Relaxed structures from a DFT study of the Ga vacancy at the Ga core of the 30° Shockley partial in GaAs (F-43m)

They can include metastable forms and reference structures, such as a clean host or a free molecule. Learned potentials proposed many of the starting structures, and made any amorphous part.

The defect in the perfect supercell (As288Ga287, charge +3), relaxed in r2SCAN:
575
Lattice="20.8284 -19.6372 0 20.8284 19.6372 0 0 0 16.0337" pbc="T T T"
As 20.832 -17.176 0.001
Ga 23.148 -16.359 0.001
As 16.201 -13.909 0
As 23.145 -13.906 0.001
Ga 18.516 -13.089 0.001
Ga 25.457 -13.089 0.002
As 11.573 -10.638 0
As 18.515 -10.637 0
As 25.456 -10.633 0.001
Ga 13.888 -9.82 0.001
Ga 20.827 -9.817 0.001
Ga 27.764 -9.814 0.009
As 13.887 -7.366 0.001
As 20.828 -7.363 0.001
Ga 9.262 -6.548 0.001
Ga 16.2 -6.548 0.001
Ga 23.137 -6.541 0.003
As 9.26 -4.094 0.001
As 16.199 -4.094 0.001
As 23.134 -4.088 0.003
As 30.052 -4.065 0.019
As 37.04 -4.067 0.019
Ga 4.641 -3.269 0
Ga 11.574 -3.279 0.001
Ga 18.51 -3.275 0.002
Ga 25.439 -3.262 0.007
As 4.633 -0.816 0.001
As 11.571 -0.823 0.001
As 18.511 -0.819 0.001
As 25.448 -0.811 0.003
As 39.348 -0.806 0.004
Ga 0.012 0.012 0.002
Ga 6.948 -0.003 0.001
Ga 13.885 -0.011 0.001
Ga 20.823 -0.001 0.002
Ga 27.756 0.013 0.007
Ga 34.711 0.009 0.009
As 13.884 2.448 0.002
As 6.942 2.454 0.002
As 20.827 2.455 0.002
As 27.766 2.463 0.002
As 34.714 2.457 0
Ga 9.255 3.262 0.002
Ga 16.197 3.257 0
Ga 23.14 3.274 0.001
Ga 30.081 3.277 0.002
Ga 37.03 3.278 0.002
As 9.25 5.723 0.004
As 16.206 5.722 0.01
As 23.144 5.729 0.001
As 30.086 5.728 0.001
Ga 11.561 6.519 0.009
Ga 25.459 6.548 0.001
Ga 32.401 6.547 0
As 11.556 8.985 0.019
As 18.519 9 0.002
As 25.46 9.002 0.001
Ga 13.84 9.824 0.002
Ga 27.777 9.819 0.001
As 20.839 12.272 0.009
As 27.774 12.273 0
Ga 16.183 13.137 0.002
Ga 23.161 13.1 0
As 23.15 15.551 0.002
Ga 18.539 16.387 0.008
Ga 30.066 -6.501 0.065
Ga 32.354 -3.266 0.065
Ga 19.677 -16.357 2.006
As 19.674 -13.905 2.005
As 26.61 -13.911 2.006
Ga 15.045 -13.089 2.005
Ga 21.987 -13.088 2.005
As 15.045 -10.637 2.005
As 21.986 -10.634 2.004
As 28.916 -10.64 2.01
Ga 10.418 -9.819 2.005
Ga 17.358 -9.818 2.005
Ga 24.295 -9.815 2.005
Ga 31.218 -9.824 2.021
As 10.416 -7.366 2.005
As 17.358 -7.365 2.005
As 24.299 -7.361 2.004
As 31.218 -7.366 2.035
Ga 12.731 -6.549 2.005
Ga 19.669 -6.545 2.006
Ga 26.606 -6.535 2.009
Ga 33.494 -6.499 2.031
As 5.79 -4.091 2.004
As 12.729 -4.094 2.005
As 19.667 -4.09 2.006
As 26.598 -4.083 2.011
As 33.553 -4.064 2.035
Ga 8.106 -3.275 2.005
Ga 15.042 -3.279 2.005
Ga 21.976 -3.269 2.007
Ga 28.895 -3.248 2.029
Ga 35.871 -3.244 2.021
As 1.161 -0.813 2.005
As 8.101 -0.82 2.005
As 15.042 -0.822 2.005
As 21.98 -0.816 2.006
As 28.918 -0.803 2.011
As 35.873 -0.802 2.01
Ga 3.479 0.004 2.005
Ga 10.415 -0.007 2.005
Ga 17.353 -0.005 2.005
Ga 24.29 0.006 2.008
Ga 31.232 0.006 2.008
Ga 38.192 0.015 2.009
As 3.473 2.457 2.005
As 10.412 2.45 2.005
As 17.356 2.454 2.005
As 24.296 2.459 2.006
As 31.242 2.456 2.004
As 38.189 2.463 2.005
Ga 5.786 3.27 2.006
Ga 12.725 3.259 2.006
Ga 19.669 3.27 2.004
Ga 26.608 3.28 2.007
Ga 33.555 3.279 2.005
As 12.724 5.721 2.008
As 19.672 5.729 2.004
As 26.614 5.732 2.005
As 33.558 5.729 2.004
Ga 8.091 6.539 2.009
Ga 15.029 6.549 1.997
Ga 21.988 6.546 2.003
Ga 28.929 6.547 2.005
As 15.035 9.021 1.99
As 21.987 9.002 2.004
As 28.931 9 2.005
Ga 17.355 9.823 1.999
Ga 24.306 9.821 2.003
As 17.337 12.277 1.99
As 24.303 12.275 2.005
Ga 19.666 13.106 1.996
Ga 26.622 13.093 2.004
As 19.678 15.555 2.007
Ga 21.999 16.374 2.005
As 20.832 -17.177 4.009
Ga 23.147 -16.361 4.009
As 16.203 -13.905 4.009
As 23.142 -13.908 4.009
Ga 18.517 -13.087 4.009
Ga 25.453 -13.092 4.01
As 11.574 -10.638 4.009
As 18.516 -10.635 4.009
As 25.449 -10.637 4.01
Ga 13.889 -9.819 4.009
Ga 20.828 -9.816 4.009
Ga 27.754 -9.817 4.011
As 13.888 -7.366 4.009
As 20.829 -7.362 4.01
As 27.755 -7.362 4.015
Ga 9.262 -6.548 4.009
Ga 16.202 -6.548 4.01
Ga 23.138 -6.541 4.01
Ga 30.052 -6.528 4.028
As 9.259 -4.094 4.009
As 16.199 -4.093 4.01
As 23.134 -4.088 4.012
As 30.072 -4.079 4.018
As 37.034 -4.079 4.007
Ga 4.638 -3.27 4.008
Ga 11.573 -3.278 4.009
Ga 18.51 -3.274 4.01
Ga 25.439 -3.263 4.014
Ga 32.374 -3.244 4.028
As 4.631 -0.817 4.008
As 11.571 -0.822 4.009
As 18.511 -0.818 4.009
As 25.449 -0.811 4.012
As 32.396 -0.801 4.015
As 39.348 -0.807 4.009
Ga 0.01 0.01 4.009
Ga 6.947 -0.003 4.009
Ga 13.884 -0.01 4.008
Ga 20.823 0.001 4.01
Ga 27.757 0.015 4.014
Ga 34.71 0.02 4.011
As 13.884 2.449 4.007
As 6.942 2.452 4.009
As 20.826 2.457 4.008
As 27.767 2.464 4.011
As 34.715 2.466 4.01
Ga 9.254 3.263 4.009
Ga 16.193 3.271 4.003
Ga 23.139 3.275 4.009
Ga 30.082 3.277 4.009
Ga 37.032 3.283 4.009
As 9.251 5.721 4.009
As 16.195 5.735 3.998
As 23.143 5.73 4.008
As 30.087 5.728 4.009
Ga 11.559 6.533 4.008
Ga 18.512 6.545 4.003
Ga 25.458 6.549 4.009
Ga 32.401 6.547 4.009
As 11.564 8.994 4.008
As 18.511 9.005 4.001
As 25.458 9.003 4.007
Ga 13.869 9.818 4
Ga 20.831 9.823 4.003
Ga 27.776 9.818 4.009
As 13.888 12.274 3.981
As 20.822 12.277 3.998
As 27.773 12.272 4.008
Ga 16.198 13.111 4
Ga 23.145 13.099 4.003
As 23.149 15.55 4.007
Ga 18.524 16.383 4.008
Ga 19.677 -16.357 6.013
As 19.673 -13.905 6.014
As 26.61 -13.911 6.013
Ga 15.045 -13.088 6.013
Ga 21.986 -13.088 6.013
As 15.046 -10.636 6.014
As 21.984 -10.635 6.015
As 28.916 -10.641 6.011
Ga 10.418 -9.82 6.013
Ga 17.359 -9.818 6.014
Ga 24.294 -9.816 6.014
Ga 31.217 -9.821 5.994
As 10.416 -7.366 6.013
As 17.36 -7.364 6.014
As 24.292 -7.362 6.017
As 31.232 -7.364 6.016
Ga 12.731 -6.549 6.013
Ga 19.672 -6.544 6.015
Ga 26.594 -6.534 6.013
Ga 33.531 -6.524 5.961
As 5.789 -4.091 6.012
As 12.729 -4.094 6.013
As 19.667 -4.09 6.015
As 26.601 -4.084 6.018
As 33.556 -4.077 6.016
Ga 8.105 -3.276 6.013
Ga 15.042 -3.278 6.013
Ga 21.976 -3.27 6.016
Ga 28.904 -3.253 6.013
Ga 35.867 -3.244 5.994
As 1.163 -0.812 6.012
As 8.101 -0.821 6.013
As 15.041 -0.821 6.013
As 21.981 -0.816 6.014
As 28.919 -0.806 6.018
As 35.874 -0.801 6.011
Ga 3.48 0.004 6.012
Ga 10.415 -0.009 6.013
Ga 17.352 -0.003 6.012
Ga 24.291 0.006 6.015
Ga 31.228 0.018 6.013
Ga 38.193 0.016 6.01
As 10.412 2.449 6.012
As 3.473 2.457 6.013
As 17.354 2.457 6.007
As 24.297 2.459 6.013
As 31.241 2.465 6.017
As 38.189 2.464 6.013
Ga 5.786 3.27 6.012
Ga 12.725 3.257 6.01
Ga 19.668 3.271 6.011
Ga 26.609 3.28 6.015
Ga 33.556 3.282 6.014
As 12.726 5.717 6.006
As 19.67 5.729 6.006
As 26.614 5.732 6.013
As 33.559 5.731 6.014
Ga 8.091 6.538 6.01
Ga 15.034 6.535 6.002
Ga 21.987 6.547 6.01
Ga 28.93 6.545 6.014
As 15.044 8.998 5.996
As 21.986 9.003 6.005
As 28.931 8.998 6.013
Ga 17.358 9.82 6.004
Ga 24.305 9.822 6.01
As 17.362 12.276 5.996
As 24.299 12.275 6.007
Ga 19.681 13.105 6.002
Ga 26.619 13.093 6.011
As 19.682 15.555 6.006
Ga 22.001 16.375 6.01
As 20.833 -17.175 8.017
Ga 23.148 -16.36 8.017
As 16.203 -13.906 8.018
As 23.143 -13.907 8.018
Ga 18.517 -13.088 8.018
Ga 25.454 -13.092 8.016
As 11.574 -10.638 8.018
As 18.516 -10.635 8.019
As 25.452 -10.636 8.019
Ga 13.888 -9.82 8.018
Ga 20.828 -9.816 8.02
Ga 27.759 -9.822 8.012
As 13.887 -7.366 8.018
As 20.83 -7.362 8.022
As 27.752 -7.366 8.021
Ga 9.261 -6.548 8.016
Ga 16.201 -6.548 8.018
Ga 23.14 -6.54 8.024
Ga 30.042 -6.524 7.99
As 9.259 -4.094 8.017
As 16.198 -4.093 8.018
As 23.135 -4.088 8.021
As 30.07 -4.078 8.021
As 37.047 -4.064 7.99
Ga 4.64 -3.27 8.017
Ga 11.573 -3.279 8.017
Ga 18.509 -3.274 8.018
Ga 25.441 -3.263 8.02
Ga 32.368 -3.236 7.99
As 4.632 -0.817 8.017
As 11.571 -0.823 8.017
As 18.51 -0.817 8.016
As 25.45 -0.812 8.02
As 32.398 -0.797 8.021
As 39.351 -0.804 8.014
Ga 0.014 0.013 8.015
Ga 6.947 -0.004 8.017
Ga 13.884 -0.011 8.017
Ga 20.823 0 8.017
Ga 27.758 0.013 8.019
Ga 34.716 0.016 8.012
As 13.883 2.449 8.015
As 6.941 2.451 8.017
As 20.826 2.455 8.014
As 27.767 2.462 8.02
As 34.716 2.463 8.019
Ga 9.254 3.259 8.015
Ga 16.197 3.256 8.014
Ga 23.139 3.275 8.016
Ga 30.082 3.275 8.024
Ga 37.032 3.282 8.017
As 9.249 5.718 8.014
As 16.205 5.721 8
As 23.143 5.73 8.014
As 30.087 5.727 8.021
Ga 11.56 6.514 8.006
Ga 18.521 6.536 8.012
Ga 25.458 6.549 8.016
Ga 32.401 6.547 8.019
As 11.554 8.978 7.99
As 18.521 8.998 8.002
As 25.46 9.003 8.013
Ga 13.848 9.788 7.977
Ga 20.842 9.817 8.012
Ga 27.777 9.819 8.016
As 13.918 12.253 7.968
As 20.838 12.273 8
As 27.773 12.272 8.015
Ga 16.219 13.141 7.977
Ga 23.16 13.1 8.014
As 23.149 15.551 8.014
Ga 18.544 16.389 8.006
Ga 33.326 -6.38 9.616
Ga 19.678 -16.358 10.021
As 19.674 -13.906 10.023
As 26.611 -13.91 10.021
Ga 15.044 -13.09 10.023
Ga 21.988 -13.088 10.022
As 15.044 -10.638 10.023
As 21.987 -10.634 10.024
As 28.918 -10.639 10.022
Ga 10.417 -9.819 10.021
Ga 17.358 -9.819 10.023
Ga 24.298 -9.814 10.024
As 10.416 -7.366 10.021
As 17.357 -7.365 10.023
As 24.305 -7.361 10.03
As 31.198 -7.384 10.035
Ga 12.731 -6.549 10.021
Ga 19.669 -6.544 10.023
Ga 26.613 -6.533 10.032
As 5.791 -4.09 10.021
As 12.729 -4.095 10.022
As 19.667 -4.09 10.023
As 26.601 -4.083 10.026
As 33.564 -4.04 10.036
Ga 8.107 -3.275 10.021
Ga 15.042 -3.279 10.022
Ga 21.976 -3.269 10.024
Ga 28.899 -3.25 10.016
Ga 35.899 -3.246 9.974
As 1.163 -0.811 10.02
As 8.101 -0.82 10.021
As 15.041 -0.823 10.021
As 21.98 -0.815 10.022
As 28.919 -0.806 10.026
As 35.873 -0.805 10.022
Ga 3.482 0.005 10.021
Ga 10.416 -0.01 10.021
Ga 17.354 -0.007 10.021
Ga 24.289 0.007 10.023
Ga 31.233 -0.001 10.032
Ga 38.195 0.015 10.015
As 10.412 2.449 10.021
As 3.474 2.458 10.022
As 17.356 2.452 10.019
As 24.296 2.459 10.021
As 31.244 2.45 10.029
As 38.188 2.462 10.021
Ga 5.788 3.271 10.021
Ga 12.726 3.25 10.021
Ga 19.672 3.264 10.019
Ga 26.608 3.28 10.023
Ga 33.555 3.276 10.023
As 12.723 5.718 10.016
As 19.676 5.722 10.015
As 26.613 5.732 10.021
As 33.558 5.727 10.023
Ga 8.093 6.537 10.015
Ga 15.046 6.493 10.008
Ga 21.993 6.543 10.019
Ga 28.929 6.548 10.022
As 15.071 8.997 9.966
As 21.995 9 10.014
As 28.93 9 10.021
Ga 10.4 9.787 9.974
Ga 17.405 9.787 10.027
Ga 24.313 9.821 10.018
As 17.373 12.252 9.966
As 24.305 12.275 10.018
Ga 19.725 13.109 10.008
Ga 26.624 13.093 10.02
As 19.681 15.557 10.016
Ga 22.009 16.377 10.02
As 20.832 -17.175 12.026
Ga 23.15 -16.359 12.027
As 16.201 -13.91 12.027
As 23.145 -13.905 12.027
Ga 18.516 -13.09 12.027
Ga 25.459 -13.089 12.027
As 11.573 -10.638 12.026
As 18.515 -10.637 12.027
As 25.459 -10.633 12.028
Ga 13.887 -9.82 12.026
Ga 20.827 -9.817 12.027
Ga 27.767 -9.815 12.029
As 13.886 -7.366 12.026
As 20.828 -7.363 12.027
As 27.785 -7.36 12.043
Ga 9.262 -6.548 12.025
Ga 16.2 -6.548 12.026
Ga 23.137 -6.54 12.029
Ga 30.08 -6.502 12.048
As 9.259 -4.093 12.026
As 16.198 -4.094 12.026
As 23.134 -4.087 12.028
As 30.056 -4.068 12.032
As 37.019 -4.038 12.022
Ga 4.643 -3.268 12.025
Ga 11.574 -3.279 12.026
Ga 18.51 -3.275 12.027
Ga 25.44 -3.261 12.029
Ga 32.359 -3.28 12.049
As 4.633 -0.815 12.026
As 11.571 -0.823 12.026
As 18.511 -0.819 12.026
As 25.447 -0.811 12.028
As 32.403 -0.829 12.043
As 39.347 -0.797 12.026
Ga 0.018 0.012 12.026
Ga 6.949 -0.003 12.026
Ga 13.885 -0.013 12.026
Ga 20.823 -0.001 12.026
Ga 27.755 0.013 12.029
Ga 34.712 0.006 12.028
As 13.884 2.447 12.025
As 6.942 2.454 12.026
As 20.827 2.455 12.025
As 27.766 2.462 12.027
As 34.714 2.454 12.028
Ga 9.257 3.257 12.026
Ga 16.198 3.252 12.024
Ga 23.14 3.273 12.026
Ga 30.081 3.277 12.028
Ga 37.03 3.276 12.027
As 9.242 5.721 12.026
As 16.204 5.72 12.023
As 23.145 5.729 12.024
As 30.086 5.728 12.027
Ga 11.558 6.491 12.027
Ga 18.527 6.518 12.023
Ga 25.46 6.548 12.025
Ga 32.4 6.547 12.026
As 11.521 8.996 12.023
As 18.546 8.98 12.02
As 25.461 9.002 12.024
Ga 13.886 9.341 12.016
Ga 20.862 9.818 12.022
Ga 27.778 9.819 12.025
As 20.84 12.274 12.023
As 27.775 12.273 12.025
Ga 23.165 13.1 12.024
Ga 16.654 13.254 12.016
As 23.152 15.552 12.025
Ga 18.564 16.4 12.027
As 33.644 -6.605 13.868
Ga 19.672 -16.364 14.031
As 19.671 -13.911 14.03
As 26.62 -13.899 14.031
Ga 15.044 -13.09 14.03
Ga 21.985 -13.091 14.031
As 15.044 -10.638 14.03
As 21.986 -10.636 14.03
As 28.936 -10.615 14.033
Ga 10.417 -9.82 14.03
Ga 17.358 -9.819 14.03
Ga 24.296 -9.816 14.032
As 10.416 -7.366 14.03
As 17.357 -7.365 14.031
As 24.298 -7.361 14.032
Ga 12.731 -6.549 14.03
Ga 19.669 -6.545 14.031
Ga 26.603 -6.533 14.038
As 5.791 -4.09 14.03
As 12.729 -4.095 14.03
As 19.667 -4.09 14.031
As 26.598 -4.083 14.035
Ga 8.107 -3.275 14.03
Ga 15.042 -3.279 14.031
Ga 21.976 -3.269 14.032
Ga 28.895 -3.248 14.044
As 1.165 -0.809 14.031
As 8.102 -0.82 14.03
As 15.042 -0.823 14.031
As 21.98 -0.816 14.031
As 28.917 -0.804 14.035
As 35.856 -0.829 14.033
Ga 3.484 0.008 14.03
Ga 10.416 -0.01 14.03
Ga 17.354 -0.008 14.03
Ga 24.289 0.006 14.033
Ga 31.229 0.008 14.037
Ga 38.184 -0.001 14.037
As 10.412 2.449 14.031
As 3.478 2.462 14.031
As 17.357 2.451 14.03
As 24.296 2.459 14.031
As 31.241 2.457 14.031
As 38.181 2.45 14.031
Ga 12.726 3.249 14.03
Ga 5.793 3.278 14.031
Ga 19.672 3.264 14.03
Ga 26.608 3.279 14.031
Ga 33.555 3.277 14.031
As 12.723 5.716 14.035
As 19.677 5.722 14.031
As 26.614 5.731 14.03
As 33.558 5.728 14.03
Ga 15.044 6.492 14.037
Ga 21.993 6.542 14.028
Ga 28.929 6.547 14.03
Ga 8.105 6.552 14.037
As 21.995 8.999 14.031
As 28.931 9 14.03
Ga 17.403 9.789 14.009
Ga 24.313 9.821 14.03
As 24.306 12.275 14.03
Ga 19.726 13.112 14.037
Ga 26.625 13.094 14.029
As 19.684 15.559 14.035
Ga 22.011 16.378 14.03
As 31.269 -7.322 14.078
As 33.529 -4.127 14.078
Ga 35.872 -3.279 14.067
As 15.068 8.998 14.066
Ga 10.423 9.825 14.067
As 17.372 12.255 14.066
As 27.774 -7.36 16.031
As 32.4 -0.82 16.031
Ga 18.522 6.538 16.031
Ga 20.841 9.816 16.031
As 13.831 12.315 16.027
